Relaxed structures from a DFT study of the etch step (*Ge)2(*GeH)GeF + HF(g) + H2O(g) → (*Ge)2GeF2 + *GeH2 + H2O(g) (HF breaking the Ge-Ge dimer bond, with H2O as the proton's relay) on Ge(100)-(2×1), with one H on each dimer atom

They can include metastable forms, forms that only their symmetry keeps from distorting, and reference structures, such as a clean host or a free molecule. Many lattices were held, and may come from another functional. Learned potentials proposed many of the starting structures, and made any amorphous part.

A slab (2 F, 56 Ge, 26 H and 1 O atoms), relaxed in r2SCAN+rVV10 with the first 32 atoms held:
85
Lattice="11.3135 0 0 0 11.3135 0 0 0 27.5" pbc="T T F"
H 3.677 0.849 6.007
H 9.331 0.846 6
H 4.808 1.98 6.007
H 10.467 1.982 6
H 0.846 3.674 6
H 6.505 3.677 6.007
H 1.982 4.811 6
H 7.637 4.808 6.007
H 3.674 6.503 6
H 9.334 6.505 6.007
H 4.811 7.639 6
H 10.465 7.637 6.007
H 0.849 9.334 6.007
H 6.503 9.331 6
H 1.98 10.465 6.007
H 7.639 10.467 6
Ge 2.828 0 6.937
Ge 8.485 0 6.937
Ge 0 2.828 6.937
Ge 5.657 2.828 6.937
Ge 2.828 5.657 6.937
Ge 8.485 5.657 6.937
Ge 0 8.485 6.937
Ge 5.657 8.485 6.937
Ge 1.414 1.414 8.352
Ge 7.071 1.414 8.352
Ge 4.243 4.243 8.352
Ge 9.899 4.243 8.352
Ge 1.414 7.071 8.352
Ge 7.071 7.071 8.352
Ge 4.243 9.899 8.352
Ge 9.899 9.899 8.352
Ge 11.29 0.021 9.763
Ge 8.505 2.805 9.767
Ge 2.81 2.85 9.766
Ge 0.026 5.632 9.759
Ge 5.634 5.676 9.763
Ge 2.85 8.461 9.764
Ge 8.461 8.51 9.762
Ge 5.678 11.299 9.763
Ge 4.245 1.419 11.105
Ge 7.065 4.238 11.101
Ge 9.903 7.071 11.083
Ge 1.415 9.899 11.091
Ge 9.898 1.41 11.266
Ge 1.412 4.239 11.263
Ge 4.243 7.063 11.263
Ge 7.07 9.908 11.258
Ge 8.493 5.652 12.449
Ge 2.825 -0.001 12.459
Ge 5.661 2.829 12.494
Ge 0.003 8.48 12.456
Ge 8.481 0.003 12.737
Ge 0.004 2.821 12.725
Ge 2.824 5.652 12.732
Ge 5.646 8.499 12.707
Ge 1.499 1.33 14.023
Ge 9.823 4.318 14.014
Ge 7.167 7.026 13.984
Ge 1.335 7.152 14.023
Ge 9.985 9.815 14.015
Ge 4.16 9.984 14.014
Ge 6.983 1.481 14.064
Ge 4.278 4.137 14.058
Ge 6.219 5.124 15.192
Ge 5.12 0.502 15.319
Ge 3.348 2.261 15.331
Ge 7.987 3.342 15.302
Ge 10.786 6.179 15.281
Ge 9.024 7.952 15.28
Ge 2.304 9.013 15.283
Ge 0.531 10.779 15.281
H 5.485 0.044 16.742
H 11.158 5.797 16.734
H 8.624 8.33 16.725
H 2.686 8.633 16.731
H 0.147 11.159 16.73
H 2.917 2.647 16.758
H 8.397 3.038 16.753
F 5.835 5.746 16.845
F 5.705 2.632 17.409
H 6.026 3.244 18.097
H 6.322 5.081 18.349
O 6.49 4.371 19.001
H 7.441 4.367 19.148

A slab (2 F, 56 Ge, 26 H and 1 O atoms), relaxed in r2SCAN+rVV10 with the first 32 atoms held:
85
Lattice="11.3135 0 0 0 11.3135 0 0 0 27.5" pbc="T T F"
H 3.677 0.849 6.007
H 9.331 0.846 6
H 4.808 1.98 6.007
H 10.467 1.982 6
H 0.846 3.674 6
H 6.505 3.677 6.007
H 1.982 4.811 6
H 7.637 4.808 6.007
H 3.674 6.503 6
H 9.334 6.505 6.007
H 4.811 7.639 6
H 10.465 7.637 6.007
H 0.849 9.334 6.007
H 6.503 9.331 6
H 1.98 10.465 6.007
H 7.639 10.467 6
Ge 2.828 0 6.937
Ge 8.485 0 6.937
Ge 0 2.828 6.937
Ge 5.657 2.828 6.937
Ge 2.828 5.657 6.937
Ge 8.485 5.657 6.937
Ge 0 8.485 6.937
Ge 5.657 8.485 6.937
Ge 1.414 1.414 8.352
Ge 7.071 1.414 8.352
Ge 4.243 4.243 8.352
Ge 9.899 4.243 8.352
Ge 1.414 7.071 8.352
Ge 7.071 7.071 8.352
Ge 4.243 9.899 8.352
Ge 9.899 9.899 8.352
Ge 11.289 0.027 9.761
Ge 2.82 2.849 9.766
Ge 8.512 2.804 9.768
Ge 0.001 5.644 9.758
Ge 5.63 5.686 9.762
Ge 2.85 8.467 9.764
Ge 8.468 8.485 9.764
Ge 5.671 11.307 9.758
Ge 4.264 1.433 11.128
Ge 7.07 4.252 11.091
Ge 9.877 7.045 11.138
Ge 1.411 9.903 11.089
Ge 1.403 4.247 11.217
Ge 7.068 9.896 11.213
Ge 9.902 1.414 11.271
Ge 4.244 7.074 11.268
Ge 2.832 0.003 12.46
Ge 5.701 2.86 12.507
Ge 8.457 5.609 12.535
Ge 11.312 8.485 12.456
Ge 0.021 2.855 12.706
Ge 2.778 5.666 12.685
Ge 5.66 8.527 12.703
Ge 8.467 11.279 12.684
Ge 1.488 1.337 14.007
Ge 7.022 1.452 14.011
Ge 4.216 4.128 13.985
Ge 7.2 7.095 14.027
Ge 1.323 7.158 14.02
Ge 9.978 9.827 13.999
Ge 4.152 9.983 14.028
Ge 9.857 4.3 14.065
Ge 5.544 5.753 15.224
Ge 5.139 0.525 15.283
Ge 3.344 2.267 15.307
Ge 10.807 6.185 15.323
Ge 9.072 7.982 15.331
Ge 2.29 9.017 15.286
Ge 0.526 10.786 15.259
Ge 8.56 2.727 15.4
F 4.374 6.942 15.806
H 9.565 1.713 15.974
H 7.815 3.359 16.569
H 5.517 0.151 16.734
H 2.97 2.682 16.746
H 8.664 8.432 16.748
H 0.129 11.177 16.702
F 6.04 5.132 16.812
H 11.263 5.832 16.75
H 2.617 8.687 16.754
H 7.679 5.455 17.497
O 8.629 5.624 17.598
H 8.698 6.241 18.332

A slab (2 F, 56 Ge, 26 H and 1 O atoms), relaxed in r2SCAN+rVV10 with the first 32 atoms held:
85
Lattice="11.3135 0 0 0 11.3135 0 0 0 27.5" pbc="T T F"
H 3.677 0.849 6.007
H 9.331 0.846 6
H 4.808 1.98 6.007
H 10.467 1.982 6
H 0.846 3.674 6
H 6.505 3.677 6.007
H 1.982 4.811 6
H 7.637 4.808 6.007
H 3.674 6.503 6
H 9.334 6.505 6.007
H 4.811 7.639 6
H 10.465 7.637 6.007
H 0.849 9.334 6.007
H 6.503 9.331 6
H 1.98 10.465 6.007
H 7.639 10.467 6
Ge 2.828 0 6.937
Ge 8.485 0 6.937
Ge 0 2.828 6.937
Ge 5.657 2.828 6.937
Ge 2.828 5.657 6.937
Ge 8.485 5.657 6.937
Ge 0 8.485 6.937
Ge 5.657 8.485 6.937
Ge 1.414 1.414 8.352
Ge 7.071 1.414 8.352
Ge 4.243 4.243 8.352
Ge 9.899 4.243 8.352
Ge 1.414 7.071 8.352
Ge 7.071 7.071 8.352
Ge 4.243 9.899 8.352
Ge 9.899 9.899 8.352
Ge 11.287 0.028 9.762
Ge 8.507 2.81 9.767
Ge 2.802 2.854 9.761
Ge 0.015 5.636 9.761
Ge 5.637 5.68 9.763
Ge 2.85 8.466 9.764
Ge 8.463 8.502 9.765
Ge 5.679 11.291 9.758
Ge 4.241 1.414 11.083
Ge 7.074 4.25 11.101
Ge 9.893 7.065 11.104
Ge 1.407 9.902 11.088
Ge 9.896 1.417 11.269
Ge 1.402 4.243 11.257
Ge 4.246 7.071 11.26
Ge 7.07 9.901 11.258
Ge 5.659 2.821 12.448
Ge 2.825 0.003 12.451
Ge 8.487 5.651 12.493
Ge 11.31 8.488 12.456
Ge 11.305 2.836 12.737
Ge 2.81 5.668 12.705
Ge 5.656 8.494 12.724
Ge 8.484 11.308 12.725
Ge 1.492 1.333 14.016
Ge 6.991 1.493 14.015
Ge 4.28 4.145 13.981
Ge 7.174 7.04 14.046
Ge 1.324 7.152 14.01
Ge 9.978 9.815 14.02
Ge 4.156 9.984 14.013
Ge 9.828 4.327 14.069
Ge 6.19 5.097 15.166
Ge 5.129 0.528 15.278
Ge 3.356 2.289 15.283
Ge 7.965 3.327 15.308
Ge 10.81 6.192 15.319
Ge 9.049 7.963 15.327
Ge 2.297 9.011 15.271
Ge 0.53 10.783 15.277
H 5.509 0.15 16.729
H 2.982 2.693 16.728
H 11.273 5.833 16.742
H 2.68 8.629 16.72
H 0.153 11.163 16.728
H 8.254 2.935 16.763
F 5.591 5.504 16.827
H 8.659 8.387 16.756
F 8.73 5.582 17.451
H 8.088 5.294 18.125
H 6.235 5.061 18.331
O 6.923 4.853 18.996
H 6.763 5.443 19.739

A slab (2 F, 56 Ge, 26 H and 1 O atoms), relaxed in r2SCAN+rVV10 with the first 32 atoms held:
85
Lattice="11.3135 0 0 0 11.3135 0 0 0 27.5" pbc="T T F"
H 3.677 0.849 6.007
H 9.331 0.846 6
H 4.808 1.98 6.007
H 10.467 1.982 6
H 0.846 3.674 6
H 6.505 3.677 6.007
H 1.982 4.811 6
H 7.637 4.808 6.007
H 3.674 6.503 6
H 9.334 6.505 6.007
H 4.811 7.639 6
H 10.465 7.637 6.007
H 0.849 9.334 6.007
H 6.503 9.331 6
H 1.98 10.465 6.007
H 7.639 10.467 6
Ge 2.828 0 6.937
Ge 8.485 0 6.937
Ge 0 2.828 6.937
Ge 5.657 2.828 6.937
Ge 2.828 5.657 6.937
Ge 8.485 5.657 6.937
Ge 0 8.485 6.937
Ge 5.657 8.485 6.937
Ge 1.414 1.414 8.352
Ge 7.071 1.414 8.352
Ge 4.243 4.243 8.352
Ge 9.899 4.243 8.352
Ge 1.414 7.071 8.352
Ge 7.071 7.071 8.352
Ge 4.243 9.899 8.352
Ge 9.899 9.899 8.352
Ge 11.289 0.023 9.764
Ge 2.811 2.85 9.765
Ge 8.506 2.807 9.767
Ge 0.023 5.633 9.758
Ge 5.634 5.678 9.763
Ge 2.85 8.463 9.764
Ge 8.462 8.51 9.762
Ge 5.678 11.296 9.761
Ge 4.248 1.419 11.101
Ge 7.066 4.24 11.099
Ge 9.904 7.073 11.086
Ge 1.414 9.901 11.092
Ge 9.9 1.416 11.269
Ge 1.415 4.244 11.258
Ge 4.245 7.071 11.263
Ge 7.075 9.91 11.258
Ge 2.827 0.002 12.457
Ge 5.667 2.822 12.485
Ge 8.49 5.657 12.452
Ge 0.005 8.48 12.458
Ge 8.481 0.006 12.739
Ge 0.004 2.833 12.726
Ge 2.826 5.655 12.724
Ge 5.654 8.502 12.713
Ge 1.503 1.342 14.021
Ge 4.295 4.147 14.032
Ge 9.817 4.322 14.017
Ge 7.157 7.016 14
Ge 1.335 7.149 14.023
Ge 9.982 9.816 14.012
Ge 4.164 9.991 14.014
Ge 6.995 1.488 14.063
Ge 6.209 5.115 15.22
Ge 5.124 0.517 15.309
Ge 3.358 2.283 15.313
Ge 7.985 3.347 15.309
Ge 10.792 6.174 15.287
Ge 9.029 7.945 15.273
Ge 2.316 9.005 15.283
Ge 0.547 10.772 15.259
H 5.461 0.088 16.749
H 11.16 5.804 16.741
H 8.635 8.328 16.729
H 2.685 8.638 16.736
H 0.161 11.155 16.72
H 2.959 2.672 16.751
H 8.375 3.044 16.759
F 5.772 5.613 16.854
O 8.498 11.287 16.935
H 9.453 0.093 17.035
H 8.355 10.336 17.032
H 7.529 0.95 17.835
F 6.945 1.541 18.293

A slab (2 F, 56 Ge, 26 H and 1 O atoms), relaxed in r2SCAN+rVV10 with the first 32 atoms held:
85
Lattice="11.3135 0 0 0 11.3135 0 0 0 27.5" pbc="T T F"
H 3.677 0.849 6.007
H 9.331 0.846 6
H 4.808 1.98 6.007
H 10.467 1.982 6
H 0.846 3.674 6
H 6.505 3.677 6.007
H 1.982 4.811 6
H 7.637 4.808 6.007
H 3.674 6.503 6
H 9.334 6.505 6.007
H 4.811 7.639 6
H 10.465 7.637 6.007
H 0.849 9.334 6.007
H 6.503 9.331 6
H 1.98 10.465 6.007
H 7.639 10.467 6
Ge 2.828 0 6.937
Ge 8.485 0 6.937
Ge 0 2.828 6.937
Ge 5.657 2.828 6.937
Ge 2.828 5.657 6.937
Ge 8.485 5.657 6.937
Ge 0 8.485 6.937
Ge 5.657 8.485 6.937
Ge 1.414 1.414 8.352
Ge 7.071 1.414 8.352
Ge 4.243 4.243 8.352
Ge 9.899 4.243 8.352
Ge 1.414 7.071 8.352
Ge 7.071 7.071 8.352
Ge 4.243 9.899 8.352
Ge 9.899 9.899 8.352
Ge 11.289 0.023 9.762
Ge 8.504 2.806 9.766
Ge 2.81 2.85 9.765
Ge 0.022 5.635 9.761
Ge 5.633 5.677 9.763
Ge 2.851 8.46 9.762
Ge 8.462 8.51 9.763
Ge 5.677 11.297 9.762
Ge 4.247 1.42 11.104
Ge 7.068 4.242 11.099
Ge 9.902 7.073 11.089
Ge 1.413 9.898 11.086
Ge 9.898 1.414 11.265
Ge 1.414 4.243 11.26
Ge 4.243 7.067 11.263
Ge 7.07 9.908 11.259
Ge 5.661 2.832 12.487
Ge 8.489 5.656 12.455
Ge 0.002 8.486 12.459
Ge 2.825 11.311 12.453
Ge 8.482 0.003 12.734
Ge 0.001 2.831 12.721
Ge 2.823 5.656 12.731
Ge 5.654 8.492 12.711
Ge 1.488 1.328 14.011
Ge 4.298 4.155 14.049
Ge 9.821 4.322 14.016
Ge 7.16 7.014 14.001
Ge 1.33 7.152 14.023
Ge 9.979 9.816 14.02
Ge 4.159 9.977 14.008
Ge 7.002 1.499 14.054
Ge 6.214 5.122 15.237
Ge 5.123 0.513 15.285
Ge 3.345 2.273 15.289
Ge 7.993 3.35 15.317
Ge 10.781 6.185 15.283
Ge 9.016 7.956 15.286
Ge 2.302 9.015 15.281
Ge 0.53 10.781 15.279
H 5.478 0.064 16.725
H 2.91 2.65 16.728
H 8.417 3.006 16.749
H 11.162 5.804 16.733
H 8.63 8.341 16.731
H 2.689 8.641 16.732
H 0.156 11.169 16.732
F 5.785 5.709 16.843
F 5.779 2.801 17.373
H 5.25 2.364 18.044
H 4.404 0.62 18.806
H 3.415 1.788 18.854
O 4.329 1.55 19.051

A slab (2 F, 56 Ge, 26 H and 1 O atoms), relaxed in r2SCAN+rVV10 with the first 32 atoms held:
85
Lattice="11.3135 0 0 0 11.3135 0 0 0 27.5" pbc="T T F"
H 3.677 0.849 6.007
H 9.331 0.846 6
H 4.808 1.98 6.007
H 10.467 1.982 6
H 0.846 3.674 6
H 6.505 3.677 6.007
H 1.982 4.811 6
H 7.637 4.808 6.007
H 3.674 6.503 6
H 9.334 6.505 6.007
H 4.811 7.639 6
H 10.465 7.637 6.007
H 0.849 9.334 6.007
H 6.503 9.331 6
H 1.98 10.465 6.007
H 7.639 10.467 6
Ge 2.828 0 6.937
Ge 8.485 0 6.937
Ge 0 2.828 6.937
Ge 5.657 2.828 6.937
Ge 2.828 5.657 6.937
Ge 8.485 5.657 6.937
Ge 0 8.485 6.937
Ge 5.657 8.485 6.937
Ge 1.414 1.414 8.352
Ge 7.071 1.414 8.352
Ge 4.243 4.243 8.352
Ge 9.899 4.243 8.352
Ge 1.414 7.071 8.352
Ge 7.071 7.071 8.352
Ge 4.243 9.899 8.352
Ge 9.899 9.899 8.352
Ge 11.287 0.028 9.76
Ge 8.507 2.81 9.765
Ge 2.803 2.852 9.763
Ge 0.016 5.636 9.762
Ge 5.637 5.681 9.762
Ge 2.852 8.464 9.762
Ge 8.463 8.504 9.765
Ge 5.679 11.29 9.759
Ge 4.244 1.414 11.087
Ge 7.075 4.25 11.097
Ge 9.896 7.069 11.102
Ge 1.412 9.904 11.083
Ge 9.898 1.42 11.265
Ge 1.407 4.246 11.259
Ge 4.246 7.071 11.261
Ge 7.069 9.899 11.259
Ge 2.826 0.002 12.454
Ge 5.658 2.828 12.451
Ge 8.485 5.656 12.487
Ge 0.005 8.49 12.452
Ge 8.482 0.001 12.718
Ge 11.31 2.836 12.733
Ge 2.823 5.661 12.712
Ge 5.657 8.49 12.728
Ge 1.498 1.337 14.018
Ge 6.992 1.497 14.012
Ge 4.303 4.156 13.999
Ge 7.157 7.018 14.048
Ge 1.337 7.156 14.007
Ge 9.988 9.829 14.007
Ge 4.158 9.986 14.017
Ge 9.815 4.316 14.055
Ge 6.193 5.1 15.238
Ge 5.131 0.532 15.277
Ge 3.361 2.297 15.281
Ge 7.965 3.323 15.315
Ge 10.802 6.193 15.287
Ge 9.042 7.972 15.284
Ge 2.3 9.013 15.278
Ge 0.534 10.785 15.277
H 5.514 0.149 16.726
H 2.979 2.685 16.727
H 8.306 2.896 16.747
H 11.25 5.841 16.727
H 8.662 8.412 16.723
H 2.67 8.63 16.731
H 0.143 11.156 16.73
F 5.597 5.528 16.841
F 8.519 5.516 17.382
H 8.95 6.066 18.042
H 9.558 7.927 18.642
H 10.674 6.907 18.883
O 9.729 7.051 19.01

A slab (2 F, 56 Ge and 24 H atoms), relaxed in r2SCAN+rVV10 with the first 32 atoms held:
82
Lattice="11.3135 0 0 0 11.3135 0 0 0 27.5" pbc="T T F"
H 3.677 0.849 6.007
H 9.331 0.846 6
H 4.808 1.98 6.007
H 10.467 1.982 6
H 0.846 3.674 6
H 6.505 3.677 6.007
H 1.982 4.811 6
H 7.637 4.808 6.007
H 3.674 6.503 6
H 9.334 6.505 6.007
H 4.811 7.639 6
H 10.465 7.637 6.007
H 0.849 9.334 6.007
H 6.503 9.331 6
H 1.98 10.465 6.007
H 7.639 10.467 6
Ge 2.828 0 6.937
Ge 8.485 0 6.937
Ge 0 2.828 6.937
Ge 5.657 2.828 6.937
Ge 2.828 5.657 6.937
Ge 8.485 5.657 6.937
Ge 0 8.485 6.937
Ge 5.657 8.485 6.937
Ge 1.414 1.414 8.352
Ge 7.071 1.414 8.352
Ge 4.243 4.243 8.352
Ge 9.899 4.243 8.352
Ge 1.414 7.071 8.352
Ge 7.071 7.071 8.352
Ge 4.243 9.899 8.352
Ge 9.899 9.899 8.352
Ge 11.291 0.023 9.762
Ge 2.826 2.845 9.766
Ge 8.513 2.801 9.766
Ge 0.005 5.642 9.758
Ge 5.628 5.685 9.762
Ge 2.848 8.465 9.765
Ge 8.468 8.488 9.767
Ge 5.672 11.308 9.758
Ge 4.268 1.431 11.135
Ge 7.066 4.244 11.083
Ge 9.881 7.045 11.134
Ge 1.411 9.9 11.095
Ge 1.412 4.246 11.215
Ge 7.068 9.902 11.217
Ge 9.904 1.411 11.269
Ge 4.241 7.073 11.268
Ge 2.832 0 12.466
Ge 5.704 2.859 12.517
Ge 8.452 5.607 12.514
Ge -0.001 8.479 12.466
Ge 0.031 2.847 12.693
Ge 2.785 5.657 12.695
Ge 5.655 8.53 12.696
Ge 8.468 11.283 12.693
Ge 1.487 1.334 14.011
Ge 7.023 1.456 14.032
Ge 4.229 4.13 14.001
Ge 9.856 4.291 14.027
Ge 7.183 7.084 13.997
Ge 1.334 7.159 14.033
Ge 9.98 9.824 14.01
Ge 4.152 9.981 14.033
Ge 5.567 5.747 15.242
Ge 5.136 0.521 15.296
Ge 3.343 2.265 15.31
Ge 10.791 6.176 15.29
Ge 9.047 7.967 15.307
Ge 2.294 9.019 15.303
Ge 0.526 10.786 15.272
Ge 8.576 2.74 15.401
F 4.388 6.926 15.831
H 9.589 1.728 15.965
H 7.888 3.432 16.576
H 5.509 0.143 16.747
H 2.966 2.674 16.75
H 11.163 5.799 16.741
H 8.634 8.343 16.746
H 0.129 11.183 16.712
F 6.164 5.149 16.776
H 2.627 8.686 16.769
